Relaxed point defects in SiTeS (P21/c)

Each is one defect in a periodic cell, named by the atoms that it adds and removes. Nearby atoms may have rearranged, and its site needn't be the most stable one. Unless it was free, the lattice is the bulk crystal's, which may come from another functional.

V in place of one Si atom (S16Si15Te16V, atomic moments summing to 1 μB), loosely relaxed in r2SCAN+rVV10:
48
Lattice="5.2319 -7.6883 5.7014 5.2319 7.6883 5.7014 -4.3938 0 12.5922" pbc="T T T"
V 0.65 0.956 0.784
Te 0.839 0.769 3.355
Te 3.259 -3.014 5.569
Te 3.273 4.668 5.58
S 3.87 0.932 5.669
S -0.866 -0.925 6.302
Si 5.868 0.965 6.459
Si -1.519 0.975 7.062
Si 3.498 -2.908 8.083
Si 3.471 4.81 8.089
Te 2.161 -0.882 8.707
S 5.504 -2.95 8.849
S 2.815 -4.781 8.877
S 2.803 2.924 8.868
S 5.464 4.793 8.883
Te 6.123 0.874 8.969
Te -1.275 0.858 9.563
Si 4.803 2.894 9.64
Si 4.817 -4.82 9.651
Si 2.37 -0.96 11.223
S 9.05 0.905 11.379
Te 1.032 -2.979 11.854
Te 1.031 4.724 11.85
S 4.36 -0.944 12.025
S 1.71 0.942 11.967
Te 5.033 -4.673 12.161
Te 5.037 2.979 12.154
S -3.041 -0.946 12.507
Si 3.698 0.957 12.771
Si 1.283 -2.891 14.367
Te 7.354 -0.864 14.422
Si 1.26 4.822 14.366
Te -0.077 -0.889 15.009
S 3.292 -2.902 15.111
S 0.592 2.935 15.143
S 3.26 4.792 15.14
S 0.634 -4.777 15.157
Te 3.918 0.876 15.285
Si 2.643 -4.788 15.912
Si 2.592 2.905 15.919
Si 7.598 -0.94 16.933
Si 0.156 -0.967 17.519
S 6.945 0.96 17.686
S 2.147 -0.931 18.31
Te 2.912 -4.688 18.41
Te 2.824 2.983 18.435
Te 5.143 -0.858 20.708
Si 5.391 -0.961 23.217

Al in place of one Si atom (AlS16Si15Te16, charge +1), relaxed in r2SCAN+rVV10:
48
Lattice="5.2319 -7.6883 5.7014 5.2319 7.6883 5.7014 -4.3938 0 12.5922" pbc="T T T"
Te 0.215 0.583 3.361
Si 4.485 -1.002 4.938
Te 3.213 4.668 5.473
Te 3.212 -3.068 5.596
S 3.78 0.887 5.675
Al 5.764 -6.697 6.336
Si 5.81 0.956 6.398
S -0.748 -0.951 6.608
Si -1.484 0.978 7.264
Si 3.816 4.734 7.875
Si 3.377 -2.894 8.096
S 5.777 4.636 8.685
Te 2.193 -0.798 8.761
S 2.918 3.072 8.834
S 5.377 -3.082 8.905
Te 6.092 0.772 8.896
S 2.535 -4.666 9.013
Si 4.936 2.862 9.602
Si 4.494 -4.774 9.834
Te -1.341 0.922 9.757
S 8.93 0.874 11.193
Si 2.419 -0.957 11.266
Si 2.584 6.716 11.358
Te 1.152 4.716 11.703
Te 1.036 -2.946 11.916
S 4.442 -0.912 12.002
S 1.764 0.96 11.969
Te 5.098 3.009 12.103
Te 5.018 -4.663 12.274
S -3.166 -1.03 12.57
Si 3.762 0.985 12.742
Si 1.305 4.802 14.27
Si 1.224 -2.85 14.425
Te 8.134 -0.592 14.448
Te -0.166 -0.851 15.038
S 0.648 2.881 14.966
S 3.286 4.768 15.085
S 0.576 -4.742 15.2
S 3.211 -2.842 15.231
Te 4.001 0.856 15.241
Si 2.616 2.867 15.827
Si 2.552 -4.718 16.049
S 7.067 0.93 17.671
S 2.094 -0.948 18.282
Te 2.767 2.957 18.336
Te 2.795 -4.595 18.547
Te 5.158 -0.894 20.581
Si 5.37 -0.959 23.104

Al in place of one Si atom (AlS16Si15Te16, charge +3), relaxed in r2SCAN+rVV10:
48
Lattice="5.2319 -7.6883 5.7014 5.2319 7.6883 5.7014 -4.3938 0 12.5922" pbc="T T T"
Te 1.027 0.771 3.505
Te 3.886 4.388 5.602
Te 3.954 -3.267 5.654
S 3.727 0.651 5.811
S -0.906 -0.948 6.492
Si 5.687 0.903 6.634
Al 5.652 -6.855 6.723
Si 3.746 4.795 8.242
Si 3.795 -2.899 8.313
Te 2.341 -0.904 8.675
S 3.038 -4.793 8.9
S 2.986 2.907 8.885
Te 6.224 0.79 9.047
S 5.727 4.715 9.043
S 5.757 -2.974 9.131
Te -1.553 0.876 9.667
Si 4.99 -4.893 9.837
Si 4.946 2.832 9.768
Si 2.413 -0.981 11.219
Si 2.414 6.715 11.222
S 8.869 0.585 11.445
Te 0.973 -2.957 11.74
Te 0.994 4.715 11.705
S 1.726 0.953 11.86
S 4.354 -0.953 12.138
Te 5.005 -4.675 12.327
Te 5.087 2.965 12.255
S -2.924 -0.791 12.468
Si 3.629 -6.699 12.826
Si 3.664 0.977 12.783
Si 1.109 -2.834 14.228
Si 1.113 4.839 14.191
Te 7.586 -0.871 14.373
Te -0.17 -0.789 14.939
S 0.326 2.944 14.9
S 0.313 -4.705 14.963
S 3.061 -2.91 15.113
S 3.076 4.737 15.074
Te 3.739 0.874 15.331
Si 2.295 2.869 15.713
Si 2.289 -4.787 15.786
Si 0.363 -0.901 17.363
Si 0.37 6.792 17.363
S 6.938 0.952 17.564
S 2.326 -0.648 18.189
Te 2.145 -4.393 18.399
Te 2.099 3.274 18.365
Te 5.075 -0.829 20.623

Al in place of one Si atom (AlS16Si15Te16, atomic moments summing to 0.6 μB), loosely relaxed in r2SCAN+rVV10:
48
Lattice="5.2319 -7.6883 5.7014 5.2319 7.6883 5.7014 -4.3938 0 12.5922" pbc="T T T"
Te 0.544 0.706 3.375
Si 4.486 -0.986 4.935
Te 3.232 4.662 5.499
Te 3.216 -3.042 5.604
S 3.803 0.91 5.675
Al 5.796 -6.702 6.416
Si 5.825 0.957 6.41
S -0.781 -0.941 6.531
Si -1.501 0.98 7.204
Si 3.669 4.776 7.955
Si 3.423 -2.897 8.112
S 5.664 4.676 8.725
Te 2.174 -0.825 8.756
S 2.875 3 8.836
S 5.421 -3.008 8.905
Te 6.11 0.799 8.908
S 2.652 -4.709 8.976
Si 4.89 2.865 9.59
Te -1.344 0.914 9.704
Si 4.645 -4.811 9.762
S 8.962 0.879 11.243
Si 2.412 -0.958 11.26
Si 2.532 6.714 11.292
Te 1.122 4.704 11.742
Te 1.028 -2.947 11.896
S 4.428 -0.925 12.006
S 1.761 0.952 11.984
Te 5.096 2.997 12.098
Te 4.988 -4.646 12.248
S -3.135 -1.017 12.561
Si 3.763 0.977 12.747
Si 1.293 4.795 14.284
Si 1.231 -2.858 14.409
Te 7.824 -0.709 14.438
Te -0.166 -0.868 15.029
S 0.642 2.875 15
S 3.281 4.763 15.091
S 0.584 -4.743 15.19
S 3.219 -2.847 15.202
Te 3.999 0.868 15.248
Si 2.612 2.871 15.848
Si 2.568 -4.725 16.032
S 7.028 0.923 17.667
S 2.099 -0.941 18.272
Te 2.778 2.962 18.359
Te 2.812 -4.594 18.51
Te 5.155 -0.909 20.622
Si 5.383 -0.955 23.152

Al in place of one Si atom (AlS16Si15Te16, charge +2, atomic moments summing to 0.6 μB), loosely relaxed in r2SCAN+rVV10:
48
Lattice="5.2319 -7.6883 5.7014 5.2319 7.6883 5.7014 -4.3938 0 12.5922" pbc="T T T"
Te 1.038 0.8 3.51
Te 3.966 -3.275 5.636
Te 3.607 4.479 5.602
S 3.838 0.704 5.778
S -0.918 -0.932 6.521
Si 5.837 0.95 6.55
Al 5.618 -6.852 6.731
Si 3.664 4.797 8.155
Si 3.783 -2.914 8.279
Te 2.358 -0.904 8.647
S 3.03 -4.803 8.887
S 2.928 2.909 8.855
S 5.667 4.7 8.935
Te 6.213 0.794 9.008
S 5.732 -2.979 9.117
Te -1.586 0.856 9.699
Si 4.905 2.831 9.685
Si 4.974 -4.888 9.85
Si 2.428 -0.984 11.195
Si 2.395 6.713 11.254
S 8.829 0.665 11.479
Te 0.985 -2.968 11.72
S 1.737 0.943 11.832
Te 0.994 4.698 11.773
S 4.374 -0.949 12.094
Te 5.083 2.986 12.183
Te 4.978 -4.658 12.352
S -3.03 -0.838 12.508
Si 3.684 0.982 12.747
Si 3.606 -6.692 12.854
Si 1.125 -2.84 14.22
Si 1.145 4.838 14.272
Te 7.565 -0.841 14.426
Te -0.157 -0.808 14.946
S 0.332 -4.703 14.971
S 0.385 2.954 15.005
S 3.074 -2.919 15.12
S 3.128 4.738 15.097
Te 3.779 0.857 15.271
Si 2.294 -4.783 15.815
Si 2.377 2.867 15.8
Si 0.404 -0.902 17.369
S 6.914 0.949 17.601
S 2.379 -0.714 18.152
Te 2.134 -4.393 18.415
Te 2.388 3.188 18.36
Te 5.069 -0.838 20.671
Si 5.461 -0.943 23.153

Al in place of one Si atom (AlS32Si31Te32, charge -1), relaxed in r2SCAN+rVV10:
96
Lattice="0 -15.3765 0 -4.3938 -7.6883 12.5922 -10.4639 0 -11.4027" pbc="T T T"
Al -9.778 -14.431 -10.611
Si -9.789 -6.739 -10.63
S -10.234 -2.913 -8.262
S -10.205 -10.613 -8.211
Te -9.548 -6.807 -8.116
Te -9.48 -14.506 -8.016
Si -10.895 -4.791 -7.484
Si -10.835 -12.53 -7.442
Te -7.248 -10.653 -5.815
Te -7.26 -2.947 -5.822
S -6.553 -14.421 -5.694
S -6.552 -6.755 -5.691
S -11.331 -16.301 -5.067
S -11.326 -8.607 -5.091
Te -10.647 -4.713 -4.976
Si -4.55 -14.42 -4.935
Te -10.683 -12.366 -4.921
Si -4.547 -6.736 -4.932
Si -11.986 -14.405 -4.305
Si -11.989 -6.72 -4.313
Si -6.996 -10.574 -3.306
Si -6.999 -2.879 -3.315
Te -8.343 -16.246 -2.668
Te -8.362 -8.574 -2.671
S -7.651 -4.775 -2.551
S -7.642 -12.471 -2.545
S -4.991 -10.591 -2.546
S -4.996 -2.9 -2.547
Te -4.271 -14.486 -2.43
Te -4.294 -6.8 -2.422
S -12.399 -18.272 -2.01
S -12.438 -10.596 -1.955
Te -11.745 -14.495 -1.794
Si -5.635 -12.491 -1.786
Te -11.741 -6.787 -1.812
Si -5.648 -4.794 -1.784
Si -13.092 -12.48 -1.179
Si -13.047 -20.13 -1.135
Si -8.067 -16.327 -0.159
Si -8.107 -8.645 -0.162
Te -1.987 -10.686 -0.094
Te -2.031 -2.99 -0.131
S -1.42 -14.5 -0.005
S -1.331 -6.773 0.015
Te -9.45 -18.313 0.459
Te -9.452 -10.654 0.481
S -6.059 -16.301 0.592
S -8.722 -14.434 0.611
S -6.1 -8.626 0.592
S -8.761 -6.755 0.608
Te -5.374 -12.403 0.724
Te -5.397 -4.731 0.725
S -13.53 -8.722 1.121
S -13.521 -16.319 1.208
Te -12.775 -20.026 1.322
Te -12.864 -12.403 1.333
Si -6.717 -14.413 1.365
Si -6.754 -6.734 1.361
Si -1.733 -10.602 2.421
Si -1.776 -2.889 2.364
Si -9.203 -18.271 2.971
Te -3.089 -16.237 3.032
Si -9.206 -10.57 2.99
Te -3.099 -8.585 3.027
S -2.385 -12.487 3.18
S -2.439 -4.768 3.173
Te -10.549 -16.265 3.623
Te -10.583 -8.574 3.611
S -9.847 -20.165 3.741
S -7.198 -18.284 3.734
S -9.846 -12.473 3.749
S -7.2 -10.589 3.753
Te -6.47 -14.484 3.876
Te -6.491 -6.807 3.869
Si -7.845 -20.177 4.508
Si -7.842 -12.489 4.51
Si -2.857 -16.322 5.542
Si -2.862 -8.636 5.54
Si -10.294 -16.336 6.131
Si -10.309 -8.625 6.121
Te -4.225 -18.321 6.174
Te -4.206 -10.648 6.173
S -3.525 -14.44 6.319
S -3.525 -6.748 6.307
S -8.288 -16.316 6.891
S -8.302 -8.622 6.874
Te -7.581 -20.107 7.015
Te -7.591 -12.418 7.021
Si -3.949 -18.268 8.682
Si -3.983 -10.566 8.688
Te -5.309 -16.265 9.336
Te -5.349 -8.584 9.327
S -4.623 -12.473 9.443
S -4.593 -20.138 9.485
Si -5.061 -16.353 11.847
Si -5.057 -8.634 11.854
